Relaxed structures from a DFT study of Ce in place of Hf at the 180° domain wall on (100) in polar orthorhombic (Pca21) HfO2

They can include metastable forms and reference structures, such as a clean host or a free molecule. Learned potentials proposed many of the starting structures, and made any amorphous part.

The defect with the wall at one place (CeHf63O128), relaxed in r2SCAN+rVV10:
192
Lattice="5.0433 5.0175 0 -5.0433 5.0175 0 0.0001 -0.3324 41.897" pbc="T T T"
O -1.272 3.901 0.125
O 3.771 3.901 0.125
O -3.833 6.087 0.511
O 1.21 6.087 0.511
Hf -0.207 2.419 1.148
Hf -0.207 7.436 1.148
Hf -2.686 4.734 1.484
Hf 2.358 4.734 1.484
O -1.02 5.821 2.103
O 4.024 5.821 2.103
O 1.083 3.365 2.504
O 1.083 8.383 2.504
O -1.448 3.392 2.729
O -1.448 8.41 2.729
O -3.47 5.743 3.208
O 1.573 5.743 3.209
Hf -0.195 4.744 3.765
Hf -0.195 9.761 3.765
Hf 2.338 2.382 4.095
Hf 2.338 7.399 4.095
O -0.911 1.393 4.659
O -0.911 6.411 4.659
O 1.077 3.746 5.135
O 1.077 8.764 5.135
O -1.443 3.75 5.335
O 3.601 3.75 5.335
O -3.416 6.405 5.842
O 1.628 6.405 5.842
Hf -0.188 2.377 6.381
Hf -0.187 7.395 6.381
Hf -2.705 4.715 6.711
Hf 2.338 4.715 6.711
O -0.886 5.696 7.25
O 4.157 5.696 7.25
O 1.087 3.338 7.758
O 1.087 8.355 7.758
O -1.437 3.337 7.948
O -1.437 8.355 7.948
O -3.411 5.689 8.459
O 1.632 5.689 8.459
Hf -0.178 4.693 8.994
Hf -0.178 9.71 8.994
Hf 2.341 2.361 9.325
Hf 2.341 7.378 9.325
O -0.894 1.357 9.866
O -0.894 6.374 9.866
O 1.082 3.713 10.373
O 1.082 8.73 10.372
O -1.434 3.708 10.575
O 3.609 3.708 10.574
O -3.421 6.364 11.05
O 1.623 6.364 11.05
Hf -0.178 2.324 11.61
Hf -0.178 7.341 11.61
Hf -2.709 4.688 11.94
Hf 2.334 4.688 11.94
O -0.934 5.68 12.508
O 4.109 5.68 12.508
O 1.092 3.312 12.974
O 1.092 8.33 12.973
O -1.427 3.292 13.204
O -1.427 8.31 13.204
O -3.531 5.732 13.606
O 1.512 5.732 13.606
Hf -0.144 4.638 14.226
Hf -0.144 9.655 14.225
Hf 2.341 2.313 14.555
Hf 2.341 7.33 14.554
O -1.302 5.966 15.209
O 3.74 5.965 15.208
O -3.784 3.771 15.579
O 1.259 3.771 15.581
O -1.24 3.503 15.814
O -1.241 8.521 15.814
O 1.321 1.309 16.187
O 1.322 6.326 16.187
Hf -2.323 4.961 16.837
Hf 2.721 4.961 16.838
Hf 0.162 2.637 17.168
Hf 0.161 7.653 17.165
O -1.493 1.542 17.789
O -1.494 6.559 17.79
O -3.598 3.98 18.186
O 1.446 3.981 18.192
O -1.073 3.963 18.422
O 3.969 3.962 18.42
O 0.953 1.593 18.887
O 0.951 6.611 18.888
Hf -2.317 2.585 19.451
Hf 2.727 2.585 19.452
Hf -4.848 4.949 19.78
Hf 0.195 4.952 19.785
O -1.604 5.928 20.347
O 3.436 5.924 20.344
O -3.593 3.569 20.812
O 1.452 3.567 20.823
O -1.065 3.559 21.022
O -1.064 8.573 21.02
O 0.908 0.906 21.528
O 0.912 5.916 21.538
Hf -2.331 4.91 22.065
Hf 2.723 4.913 22.066
Hf 0.195 2.586 22.395
Hf 0.189 7.595 22.407
O -1.611 1.587 22.931
O -1.621 6.593 22.949
O -3.6 3.933 23.424
O 1.453 3.94 23.456
O -1.078 3.945 23.635
O 3.969 3.945 23.619
O 0.907 1.586 24.153
O 0.881 6.598 24.185
Hf -2.326 2.564 24.674
Hf 2.728 2.562 24.683
Hf -4.868 4.934 25.007
Hf 0.204 4.854 25.022
O -1.556 5.945 25.637
O 3.402 5.911 25.558
O -3.554 3.603 26.005
O 1.449 3.45 26.09
O -1.109 8.614 26.188
O -1.066 3.526 26.256
O 0.829 0.821 26.82
O 0.938 5.731 26.774
Hf -2.37 4.851 27.323
Hf 2.724 4.87 27.336
Ce 0.143 7.489 27.624
Hf 0.178 2.547 27.67
O -1.705 1.589 28.173
O -1.832 6.562 28.244
O 1.437 3.901 28.731
O -3.574 3.973 28.808
O -1.075 3.918 28.885
O 3.915 3.929 28.936
O 0.765 1.594 29.481
O 0.904 6.527 29.503
Hf -2.327 2.538 29.972
Hf 2.649 2.525 29.992
Hf 0.167 4.838 30.323
Hf -4.873 4.861 30.32
O -1.665 5.834 30.83
O 3.374 5.842 30.844
O -3.613 3.463 31.379
O 1.419 3.479 31.381
O -1.09 3.478 31.532
O -1.096 8.5 31.536
O 0.872 0.808 32.071
O 0.847 5.809 32.089
Hf -2.351 4.837 32.589
Hf 2.689 4.846 32.591
Hf 0.17 2.503 32.937
Hf 0.17 7.523 32.925
O -1.659 6.535 33.449
O -1.652 1.519 33.454
O -3.611 3.869 33.984
O 1.433 3.864 33.985
O -1.093 3.864 34.154
O 3.95 3.865 34.155
O 0.867 1.51 34.678
O 0.869 6.531 34.679
Hf -2.348 2.489 35.208
Hf 2.698 2.488 35.205
Hf -4.864 4.819 35.538
Hf 0.181 4.823 35.537
O -1.641 5.81 36.073
O 3.402 5.81 36.073
O -3.608 3.448 36.591
O 1.436 3.448 36.59
O -1.084 3.454 36.782
O -1.084 8.471 36.782
O 0.899 0.787 37.264
O 0.899 5.804 37.264
Hf -2.345 4.82 37.821
Hf 2.698 4.819 37.821
Hf 0.188 2.457 38.152
Hf 0.188 7.475 38.154
O -1.583 1.459 38.71
O -1.583 6.477 38.71
O -3.602 3.81 39.192
O 1.441 3.81 39.192
O -1.09 3.836 39.414
O 3.953 3.836 39.414
O 1.011 1.382 39.818
O 1.011 6.4 39.818
Hf -2.364 2.467 40.432
Hf 2.679 2.467 40.433
Hf -4.844 4.782 40.769
Hf 0.2 4.782 40.769
O -1.219 1.113 41.409
O -1.219 6.131 41.408
O 1.265 3.3 41.795
O 1.266 8.317 41.795

The defect with the wall at one place (CeHf63O128), relaxed in r2SCAN+rVV10:
192
Lattice="5.0433 5.0175 0 -5.0433 5.0175 0 0.0001 -0.3324 41.897" pbc="T T T"
O -1.271 3.881 0.1
O 3.773 3.881 0.099
O -3.83 6.078 0.471
O 1.214 6.078 0.47
Hf -0.186 2.425 1.126
Hf -0.186 7.443 1.125
Hf -2.669 4.751 1.454
Hf 2.374 4.752 1.454
O -1.01 5.842 2.074
O 4.032 5.842 2.075
O 1.093 3.404 2.477
O 1.093 8.421 2.476
O -1.431 3.423 2.704
O -1.431 8.44 2.703
O -3.454 5.791 3.174
O 1.589 5.79 3.175
Hf -0.188 4.8 3.739
Hf -0.186 9.813 3.739
Hf 2.348 2.436 4.068
Hf 2.345 7.452 4.071
O -0.89 1.46 4.628
O -0.892 6.481 4.627
O 1.09 3.819 5.11
O 1.09 8.838 5.108
O -1.437 3.823 5.301
O 3.607 3.827 5.302
O -3.407 6.489 5.816
O 1.643 6.488 5.82
Hf -0.175 2.468 6.346
Hf -0.174 7.489 6.358
Hf -2.689 4.808 6.686
Hf 2.35 4.8 6.688
O -0.856 5.776 7.198
O 4.161 5.793 7.217
O 1.09 3.444 7.744
O 1.096 8.467 7.739
O -1.42 3.443 7.903
O -1.432 8.445 7.905
O -3.38 5.809 8.434
O 1.659 5.8 8.448
Hf -0.171 4.803 8.959
Hf 4.87 4.827 8.96
Hf 2.325 2.502 9.308
Hf 2.391 7.505 9.289
O -0.768 1.558 9.802
O -0.908 6.49 9.78
O -3.917 3.892 10.344
O 1.073 3.882 10.396
O -1.44 3.865 10.549
O 3.57 3.938 10.473
O 1.829 6.527 11.037
O -3.34 6.571 11.109
Hf -0.182 2.511 11.611
Ce -0.148 7.455 11.657
Hf -2.726 4.834 11.946
Hf 2.366 4.816 11.958
O -0.83 0.783 12.46
O -0.938 5.692 12.505
O 1.063 3.489 13.027
O 1.106 8.578 13.094
O -1.454 3.412 13.187
O 3.551 3.565 13.272
O 1.558 5.906 13.647
O -3.401 5.872 13.726
Hf -0.208 4.817 14.258
Hf 4.864 4.897 14.273
Hf 2.324 2.53 14.607
Hf 2.313 7.545 14.598
O -0.902 1.556 15.122
O -0.878 6.567 15.09
O 1.073 3.909 15.649
O -3.973 3.91 15.666
O -1.459 3.907 15.816
O 3.595 3.901 15.847
O 1.628 6.562 16.341
O 1.62 1.556 16.358
Hf -0.199 2.548 16.881
Hf -0.194 7.558 16.868
Hf -2.723 4.876 17.216
Hf 2.331 4.873 17.216
O -0.892 0.853 17.736
O -0.895 5.864 17.726
O 1.063 3.516 18.265
O 1.063 8.529 18.267
O -1.455 3.519 18.434
O 3.59 3.52 18.445
O -3.409 5.87 18.966
O 1.632 5.873 18.963
Hf -0.199 4.9 19.486
Hf 4.845 4.896 19.49
Hf -2.721 2.558 19.826
Hf 2.323 2.558 19.826
O -0.891 1.582 20.349
O -0.89 6.6 20.348
O -3.975 3.941 20.875
O 1.068 3.942 20.873
O -1.455 3.938 21.05
O 3.588 3.936 21.055
O 1.622 1.591 21.572
O 1.622 6.608 21.571
Hf -0.194 2.584 22.103
Hf -0.194 7.601 22.105
Hf -2.72 4.913 22.435
Hf 2.323 4.913 22.436
O -0.908 0.898 22.97
O -0.908 5.915 22.969
O 1.064 3.559 23.483
O 1.064 8.577 23.484
O -1.452 3.566 23.68
O 3.591 3.566 23.681
O -3.436 5.925 24.158
O 1.607 5.926 24.158
Hf -0.196 4.95 24.72
Hf 4.847 4.951 24.72
Hf -2.728 2.586 25.051
Hf 2.316 2.586 25.051
O -0.952 1.595 25.613
O -0.952 6.612 25.613
O -3.97 3.962 26.082
O 1.073 3.962 26.082
O -1.446 3.981 26.311
O 3.597 3.981 26.311
O 1.493 1.542 26.713
O 1.494 6.56 26.713
Hf -0.163 2.636 27.335
Hf -0.163 7.653 27.335
Hf -2.722 4.961 27.664
Hf 2.321 4.961 27.664
O -1.322 1.308 28.315
O -1.322 6.325 28.315
O 1.239 3.503 28.687
O 1.239 8.52 28.687
O -1.261 3.77 28.922
O 3.782 3.77 28.922
O -3.741 5.965 29.293
O 1.302 5.965 29.293
Hf -2.343 2.313 29.948
Hf -2.343 7.33 29.948
Hf -4.901 4.638 30.276
Hf 0.142 4.638 30.276
O -1.512 5.734 30.897
O 3.531 5.733 30.898
O 1.424 3.292 31.296
O 1.424 8.309 31.296
O -1.095 3.314 31.531
O -1.095 8.331 31.531
O -4.108 5.68 31.991
O 0.935 5.68 31.991
Hf -2.337 4.689 32.562
Hf 2.706 4.689 32.562
Hf 0.175 2.32 32.891
Hf 0.175 7.338 32.891
O -1.62 6.359 33.457
O 3.423 6.359 33.457
O -3.614 3.706 33.924
O 1.43 3.706 33.924
O -1.088 3.709 34.136
O 3.955 3.709 34.136
O 0.9 1.351 34.628
O 0.9 6.369 34.628
Hf -2.345 2.361 35.181
Hf -2.345 7.378 35.181
Hf -4.866 4.691 35.506
Hf 0.177 4.691 35.506
O -1.62 5.7 36.055
O 3.423 5.7 36.055
O -3.608 3.342 36.549
O 1.435 3.342 36.549
O -1.09 3.346 36.761
O -1.09 8.363 36.761
O 0.905 0.693 37.226
O 0.905 5.71 37.226
Hf -2.342 4.731 37.797
Hf 2.701 4.731 37.797
Hf 0.189 2.363 38.125
Hf 0.189 7.381 38.125
O -1.58 1.371 38.693
O -1.58 6.388 38.693
O -3.61 3.737 39.154
O 1.433 3.737 39.154
O -1.091 3.76 39.39
O 3.953 3.76 39.389
O 1.018 1.318 39.785
O 1.018 6.335 39.785
Hf -2.371 2.413 40.412
Hf 2.672 2.413 40.412
Hf -4.855 4.739 40.739
Hf 0.188 4.739 40.739
O -1.208 1.088 41.392
O -1.208 6.105 41.392
O 1.272 3.283 41.763
O 1.272 8.3 41.763

The defect with the wall at one place (CeHf63O128), relaxed in r2SCAN+rVV10:
192
Lattice="5.0433 5.0175 0 -5.0433 5.0175 0 0.0001 -0.3324 41.897" pbc="T T T"
O -1.269 3.9 0.116
O 3.774 3.9 0.116
O -3.83 6.085 0.502
O 1.214 6.085 0.502
Hf -0.204 2.416 1.138
Hf -0.204 7.434 1.138
Hf -2.683 4.732 1.475
Hf 2.361 4.732 1.475
O -1.016 5.819 2.094
O 4.027 5.819 2.094
O 1.086 3.363 2.495
O 1.086 8.381 2.495
O -1.445 3.39 2.721
O -1.445 8.407 2.721
O -3.467 5.741 3.2
O 1.576 5.741 3.2
Hf -0.192 4.742 3.756
Hf -0.192 9.759 3.756
Hf 2.34 2.379 4.086
Hf 2.341 7.397 4.086
O -0.908 1.39 4.65
O -0.908 6.408 4.65
O 1.08 3.743 5.126
O 1.08 8.761 5.126
O -1.44 3.747 5.327
O 3.603 3.747 5.326
O -3.413 6.402 5.834
O 1.63 6.402 5.833
Hf -0.185 2.374 6.372
Hf -0.185 7.392 6.372
Hf -2.703 4.712 6.702
Hf 2.341 4.712 6.702
O -0.883 5.693 7.242
O 4.16 5.693 7.242
O 1.09 3.335 7.75
O 1.09 8.352 7.749
O -1.435 3.334 7.939
O -1.435 8.352 7.939
O -3.409 5.686 8.45
O 1.635 5.686 8.45
Hf -0.175 4.689 8.985
Hf -0.175 9.707 8.985
Hf 2.343 2.357 9.316
Hf 2.344 7.374 9.316
O -0.891 1.353 9.858
O -0.892 6.37 9.858
O 1.085 3.709 10.364
O 1.085 8.726 10.362
O -1.431 3.704 10.567
O 3.611 3.705 10.566
O -3.418 6.361 11.041
O 1.625 6.36 11.041
Hf -0.175 2.319 11.602
Hf -0.175 7.337 11.601
Hf -2.706 4.685 11.931
Hf 2.337 4.685 11.932
O -0.931 5.676 12.5
O 4.111 5.677 12.499
O 1.096 3.309 12.966
O 1.096 8.326 12.96
O -1.424 3.288 13.198
O -1.423 8.306 13.195
O -3.527 5.729 13.598
O 1.513 5.728 13.601
Hf -0.142 4.633 14.218
Hf -0.138 9.649 14.216
Hf 2.346 2.31 14.546
Hf 2.345 7.325 14.546
O -1.296 5.963 15.203
O 3.746 5.959 15.2
O -3.781 3.765 15.561
O 1.265 3.771 15.574
O -1.236 3.498 15.81
O -1.236 8.511 15.806
O 1.326 1.31 16.179
O 1.337 6.326 16.192
Hf -2.325 4.955 16.829
Hf 2.734 4.957 16.829
Hf 0.171 2.638 17.157
Hf 0.162 7.642 17.165
O -1.467 1.529 17.789
O -1.49 6.54 17.801
O -3.607 3.978 18.153
O 1.447 3.986 18.189
O -1.079 3.961 18.418
O 3.969 3.961 18.402
O 0.977 1.599 18.881
O 0.946 6.61 18.91
Hf -2.319 2.59 19.441
Hf 2.741 2.589 19.451
Hf 0.205 4.905 19.781
Hf -4.872 4.993 19.764
O -1.517 6.006 20.441
O 3.434 5.97 20.36
O -3.556 3.651 20.749
O 1.447 3.496 20.836
O -1.067 3.574 21.031
O -1.108 8.663 20.963
O 0.963 5.787 21.519
O 0.85 0.875 21.571
Hf -2.371 4.89 22.091
Hf 2.728 4.911 22.108
Hf 0.177 2.588 22.433
Ce 0.137 7.525 22.384
O -1.694 1.624 22.95
O -1.828 6.596 23.022
O 1.433 3.937 23.49
O -3.578 4.008 23.568
O -1.078 3.957 23.655
O 3.913 3.965 23.706
O 0.765 1.63 24.245
O 0.906 6.56 24.263
Hf -2.329 2.576 24.74
Hf 2.648 2.562 24.76
Hf -4.875 4.9 25.086
Hf 0.164 4.878 25.089
O -1.667 5.872 25.6
O 3.372 5.88 25.612
O -3.616 3.503 26.145
O 1.415 3.52 26.147
O -1.093 3.515 26.298
O -1.099 8.538 26.302
O 0.868 0.846 26.84
O 0.843 5.849 26.858
Hf -2.354 4.875 27.357
Hf 2.686 4.883 27.358
Hf 0.166 2.542 27.704
Hf 0.165 7.563 27.692
O -1.661 1.561 28.217
O -1.668 6.578 28.213
O -3.614 3.906 28.754
O 1.43 3.902 28.755
O -1.095 3.905 28.915
O 3.948 3.906 28.916
O 0.854 1.551 29.453
O 0.855 6.572 29.455
Hf -2.352 2.525 29.971
Hf 2.694 2.525 29.968
Hf -4.872 4.858 30.308
Hf 0.173 4.861 30.307
O -1.664 5.834 30.826
O 3.379 5.834 30.827
O -3.615 3.479 31.365
O 1.429 3.479 31.363
O -1.09 3.481 31.528
O -1.089 8.498 31.529
O 0.866 0.808 32.063
O 0.865 5.825 32.063
Hf -2.35 4.84 32.581
Hf 2.693 4.84 32.581
Hf 0.174 2.508 32.918
Hf 0.174 7.525 32.92
O -1.65 1.517 33.441
O -1.65 6.535 33.441
O -3.608 3.867 33.973
O 1.436 3.867 33.973
O -1.09 3.865 34.147
O 3.953 3.864 34.147
O 0.873 1.511 34.667
O 0.873 6.528 34.667
Hf -2.343 2.487 35.196
Hf 2.7 2.487 35.196
Hf -4.859 4.822 35.528
Hf 0.184 4.821 35.528
O -1.637 5.811 36.064
O 3.407 5.811 36.064
O -3.604 3.448 36.58
O 1.44 3.448 36.58
O -1.08 3.454 36.773
O -1.08 8.471 36.773
O 0.904 0.787 37.254
O 0.904 5.804 37.254
Hf -2.342 4.818 37.812
Hf 2.701 4.819 37.812
Hf 0.192 2.457 38.143
Hf 0.192 7.474 38.143
O -1.578 1.458 38.7
O -1.579 6.475 38.7
O -3.598 3.809 39.182
O 1.445 3.809 39.182
O -1.086 3.835 39.405
O 3.957 3.835 39.405
O 1.015 1.38 39.808
O 1.015 6.398 39.808
Hf -2.361 2.466 40.423
Hf 2.683 2.466 40.423
Hf -4.84 4.781 40.76
Hf 0.204 4.781 40.76
O -1.214 1.112 41.399
O -1.214 6.13 41.399
O 1.269 3.298 41.786
O 1.269 8.315 41.786

The defect with the wall at one place (CeHf63O128), relaxed in r2SCAN+rVV10:
192
Lattice="5.0433 5.0175 0 -5.0433 5.0175 0 0.0001 -0.3324 41.897" pbc="T T T"
O -1.274 3.895 0.118
O 3.769 3.896 0.118
O -3.835 6.09 0.491
O 1.208 6.09 0.491
Hf -0.19 2.439 1.142
Hf -0.19 7.456 1.142
Hf -2.673 4.764 1.471
Hf 2.37 4.764 1.471
O -1.016 5.856 2.094
O 4.027 5.856 2.094
O 1.088 3.417 2.495
O 1.088 8.434 2.495
O -1.436 3.437 2.724
O -1.436 8.454 2.724
O -3.46 5.804 3.193
O 1.583 5.804 3.193
Hf -0.191 4.812 3.755
Hf 4.852 4.812 3.755
Hf 2.341 2.447 4.086
Hf 2.341 7.465 4.086
O -0.899 1.473 4.649
O -0.899 6.49 4.649
O 1.087 3.832 5.125
O 1.087 8.85 5.125
O -1.439 3.838 5.323
O 3.604 3.838 5.323
O -3.412 6.499 5.836
O 1.631 6.499 5.836
Hf -0.179 2.486 6.371
Hf -0.179 7.503 6.371
Hf -2.696 4.815 6.702
Hf 2.347 4.815 6.702
O -0.88 5.809 7.236
O 4.163 5.809 7.236
O 1.089 3.461 7.753
O 1.089 8.478 7.753
O -1.431 3.459 7.934
O -1.431 8.477 7.934
O -3.393 5.817 8.455
O 1.65 5.817 8.455
Hf -0.176 4.84 8.981
Hf 4.867 4.84 8.981
Hf 2.346 2.499 9.317
Hf 2.346 7.516 9.317
O -0.87 1.522 9.846
O -0.871 6.54 9.846
O -3.95 3.88 10.365
O 1.093 3.88 10.367
O -1.431 3.878 10.548
O 3.613 3.879 10.547
O -3.399 6.548 11.066
O 1.645 6.547 11.065
Hf -0.17 2.524 11.597
Hf -0.17 7.542 11.595
Hf -2.695 4.855 11.928
Hf 2.348 4.853 11.927
O -0.885 0.84 12.465
O -0.883 5.857 12.465
O 1.089 3.501 12.979
O 1.089 8.52 12.974
O -1.427 3.507 13.176
O 3.615 3.505 13.174
O -3.411 5.868 13.655
O 1.631 5.866 13.654
Hf -0.171 4.891 14.211
Hf 4.872 4.89 14.211
Hf 2.342 2.528 14.545
Hf 2.341 7.543 14.541
O -0.922 1.538 15.109
O -0.927 6.55 15.11
O -3.942 3.903 15.566
O 1.1 3.906 15.58
O -1.419 3.923 15.806
O 3.623 3.925 15.802
O 1.519 1.485 16.219
O 1.531 6.505 16.215
Hf -0.14 2.58 16.823
Hf -0.136 7.597 16.826
Hf -2.691 4.903 17.156
Hf 2.349 4.901 17.164
O -1.266 1.235 17.823
O -1.28 6.261 17.821
O 1.264 3.432 18.187
O 1.254 8.469 18.158
O -1.242 3.714 18.424
O 3.805 3.717 18.405
O -3.659 5.892 18.822
O 1.337 5.889 18.799
Hf -2.323 2.256 19.439
Hf -2.291 7.274 19.449
Hf 0.181 4.524 19.779
Hf 0.146 9.645 19.756
O 3.57 5.73 20.42
O -1.389 5.754 20.497
O 1.474 8.316 20.735
O 1.427 3.14 20.804
O -1.122 8.359 20.975
O -1.079 3.276 21.051
O 1.036 5.502 21.449
O -4.146 5.58 21.553
Hf -2.373 4.595 22.09
Hf 2.748 4.63 22.11
Hf 0.179 2.264 22.424
Ce 0.128 7.188 22.372
O -1.818 6.287 23.045
O 3.372 6.337 22.978
O 1.432 3.647 23.46
O -3.58 3.712 23.554
O -1.071 3.667 23.661
O -1.124 8.688 23.71
O 0.783 1.347 24.238
O 0.924 6.27 24.247
Hf -2.33 2.318 24.742
Hf -2.398 7.32 24.759
Hf 0.158 4.609 25.086
Hf 0.165 9.646 25.081
O -1.655 5.623 25.605
O 3.383 5.629 25.614
O 1.415 3.278 26.14
O 1.426 8.277 26.142
O -1.1 3.27 26.303
O -1.105 8.294 26.307
O -4.177 5.63 26.834
O 0.841 5.617 26.852
Hf -2.354 4.654 27.358
Hf 2.687 4.662 27.356
Hf 0.166 2.311 27.704
Hf 0.165 7.333 27.692
O -1.673 6.361 28.217
O 3.378 6.362 28.22
O 1.423 3.693 28.75
O -3.62 3.698 28.751
O -1.095 3.697 28.915
O 3.947 3.699 28.916
O 0.857 1.35 29.453
O 0.859 6.371 29.455
Hf -2.358 2.341 29.972
Hf -2.356 7.358 29.969
Hf -4.878 4.666 30.308
Hf 0.166 4.669 30.306
O -1.662 5.657 30.826
O 3.381 5.658 30.827
O 1.427 3.31 31.363
O 1.427 8.328 31.365
O -1.097 3.311 31.531
O -1.097 8.328 31.531
O 0.857 0.647 32.061
O 0.857 5.664 32.062
Hf -2.352 4.693 32.581
Hf 2.691 4.692 32.581
Hf 0.171 2.353 32.919
Hf 0.171 7.37 32.92
O -1.66 6.395 33.443
O 3.383 6.395 33.443
O -3.617 3.735 33.971
O 1.426 3.734 33.971
O -1.093 3.732 34.146
O 3.95 3.732 34.147
O 0.872 1.385 34.667
O 0.872 6.403 34.668
Hf -2.353 2.377 35.196
Hf -2.353 7.394 35.197
Hf -4.869 4.706 35.529
Hf 0.174 4.706 35.529
O -1.638 5.709 36.064
O 3.405 5.709 36.064
O -3.609 3.353 36.58
O 1.435 3.353 36.58
O -1.092 3.359 36.776
O -1.092 8.377 36.776
O 0.892 0.701 37.254
O 0.892 5.718 37.254
Hf -2.347 4.745 37.813
Hf 2.696 4.745 37.813
Hf 0.186 2.38 38.144
Hf 0.186 7.398 38.144
O -1.589 1.388 38.709
O -1.589 6.405 38.709
O -3.613 3.755 39.178
O 1.43 3.755 39.178
O -1.094 3.775 39.406
O 3.95 3.775 39.406
O 1.01 1.336 39.808
O 1.01 6.354 39.808
Hf -2.375 2.427 40.428
Hf 2.668 2.427 40.428
Hf -4.858 4.753 40.757
Hf 0.185 4.753 40.757
O -1.214 1.101 41.411
O -1.214 6.118 41.411
O 1.269 3.296 41.784
O 1.269 8.313 41.784

The defect with the wall at one place (CeHf63O128), relaxed in r2SCAN+rVV10:
192
Lattice="5.0433 5.0175 0 -5.0433 5.0175 0 0.0001 -0.3324 41.897" pbc="T T T"
O -1.273 3.897 0.116
O 3.77 3.897 0.116
O -3.832 6.083 0.501
O 1.211 6.083 0.501
Hf -0.204 2.417 1.139
Hf -0.204 7.435 1.139
Hf -2.682 4.734 1.476
Hf 2.361 4.734 1.476
O -1.016 5.82 2.095
O 4.028 5.82 2.095
O 1.087 3.366 2.496
O 1.087 8.384 2.496
O -1.443 3.392 2.72
O -1.443 8.41 2.72
O -3.463 5.745 3.201
O 1.58 5.745 3.201
Hf -0.19 4.746 3.756
Hf -0.19 9.763 3.756
Hf 2.345 2.383 4.088
Hf 2.345 7.401 4.088
O -0.9 1.399 4.65
O -0.9 6.416 4.65
O 1.085 3.751 5.128
O 1.085 8.768 5.128
O -1.435 3.756 5.324
O 3.609 3.756 5.324
O -3.403 6.411 5.838
O 1.641 6.411 5.838
Hf -0.177 2.385 6.373
Hf -0.177 7.402 6.373
Hf -2.693 4.72 6.704
Hf 2.35 4.719 6.704
O -0.867 5.698 7.238
O 4.176 5.698 7.238
O 1.099 3.344 7.755
O 1.099 8.362 7.755
O -1.426 3.342 7.933
O -1.426 8.359 7.932
O -3.386 5.693 8.461
O 1.658 5.693 8.461
Hf -0.164 4.702 8.983
Hf -0.164 9.72 8.983
Hf 2.36 2.369 9.32
Hf 2.36 7.387 9.32
O -0.857 1.383 9.845
O -0.858 6.4 9.845
O 1.102 3.73 10.372
O 1.102 8.748 10.372
O -1.416 3.73 10.546
O 3.627 3.73 10.545
O -3.373 6.393 11.074
O 1.67 6.392 11.073
Hf -0.158 2.353 11.596
Hf -0.158 7.371 11.595
Hf -2.679 4.691 11.933
Hf 2.364 4.691 11.932
O -0.85 5.67 12.461
O 4.193 5.669 12.46
O 1.112 3.311 12.983
O 1.112 8.329 12.981
O -1.41 3.315 13.163
O -1.41 8.33 13.161
O -3.376 5.663 13.682
O 1.665 5.663 13.68
Hf -0.148 4.671 14.21
Hf -0.148 9.688 14.212
Hf 2.371 2.337 14.543
Hf 2.37 7.355 14.546
O -0.858 1.34 15.084
O -0.867 6.349 15.089
O 1.114 3.694 15.592
O 1.118 8.715 15.587
O -1.4 3.692 15.796
O 3.645 3.691 15.786
O 1.653 6.342 16.264
O -3.389 6.351 16.276
Hf -0.143 2.316 16.83
Hf -0.144 7.329 16.83
Hf -2.671 4.675 17.161
Hf 2.362 4.66 17.155
O 4.136 5.678 17.736
O -0.904 5.683 17.761
O 1.12 3.297 18.201
O 1.131 8.315 18.174
O -1.379 3.303 18.429
O -1.398 8.29 18.416
O -3.482 5.703 18.836
O 1.566 5.698 18.808
Hf -0.127 9.657 19.439
Hf -0.108 4.653 19.48
Hf 2.414 7.303 19.745
Hf 2.35 2.292 19.782
O -1.233 6.009 20.533
O 3.845 6.013 20.461
O -3.752 3.727 20.753
O 1.224 3.685 20.808
O 3.733 3.572 20.97
O -1.251 3.512 21.052
O 1.376 6.197 21.279
O 1.332 1.257 21.427
Hf -2.403 4.865 22.099
Hf 2.685 4.906 22.106
Hf 0.111 2.556 22.392
Ce 0.066 7.473 22.351
O -1.576 1.507 23.029
O -1.676 6.444 23.148
O 1.395 3.905 23.415
O -3.619 3.974 23.515
O -1.099 3.888 23.684
O 3.878 3.908 23.717
O 0.825 1.565 24.18
O 0.975 6.476 24.188
Hf -2.344 2.535 24.739
Hf 2.63 2.524 24.754
Hf -4.899 4.881 25.066
Hf 0.131 4.87 25.076
O -1.651 5.87 25.645
O 3.395 5.874 25.634
O -3.644 3.489 26.112
O 1.386 3.513 26.11
O -1.12 3.498 26.31
O -1.125 8.519 26.309
O 0.868 0.841 26.812
O 0.849 5.849 26.831
Hf -2.375 4.854 27.359
Hf 2.667 4.863 27.354
Hf 0.142 2.518 27.694
Hf 0.14 7.54 27.684
O -1.669 1.531 28.223
O -1.674 6.547 28.225
O -3.64 3.879 28.741
O 1.406 3.875 28.737
O -1.117 3.881 28.92
O 3.925 3.884 28.919
O 0.843 1.522 29.441
O 0.845 6.543 29.444
Hf -2.372 2.503 29.97
Hf 2.674 2.503 29.967
Hf -4.892 4.838 30.305
Hf 0.152 4.842 30.303
O -1.677 5.818 30.829
O 3.366 5.818 30.828
O -3.634 3.464 31.358
O 1.409 3.464 31.355
O -1.109 3.463 31.53
O -1.109 8.48 31.53
O 0.851 0.794 32.057
O 0.851 5.811 32.058
Hf -2.367 4.824 32.58
Hf 2.676 4.824 32.58
Hf 0.157 2.491 32.916
Hf 0.157 7.508 32.918
O -1.664 1.5 33.441
O -1.664 6.518 33.441
O -3.624 3.851 33.969
O 1.419 3.851 33.969
O -1.106 3.849 34.147
O 3.937 3.849 34.147
O 0.86 1.495 34.664
O 0.861 6.513 34.664
Hf -2.357 2.473 35.196
Hf 2.686 2.473 35.196
Hf -4.873 4.808 35.527
Hf 0.17 4.808 35.527
O -1.648 5.799 36.063
O 3.396 5.799 36.063
O -3.616 3.437 36.578
O 1.427 3.437 36.578
O -1.093 3.442 36.774
O -1.093 8.46 36.774
O 0.893 0.777 37.252
O 0.893 5.794 37.252
Hf -2.352 4.809 37.812
Hf 2.691 4.81 37.812
Hf 0.182 2.447 38.143
Hf 0.182 7.465 38.143
O -1.587 1.448 38.701
O -1.587 6.465 38.701
O -3.607 3.8 39.181
O 1.436 3.8 39.181
O -1.094 3.826 39.406
O 3.949 3.826 39.406
O 1.008 1.373 39.807
O 1.008 6.391 39.807
Hf -2.368 2.458 40.424
Hf 2.675 2.458 40.424
Hf -4.847 4.775 40.761
Hf 0.196 4.775 40.761
O -1.218 1.109 41.401
O -1.218 6.127 41.401
O 1.265 3.296 41.786
O 1.265 8.313 41.786
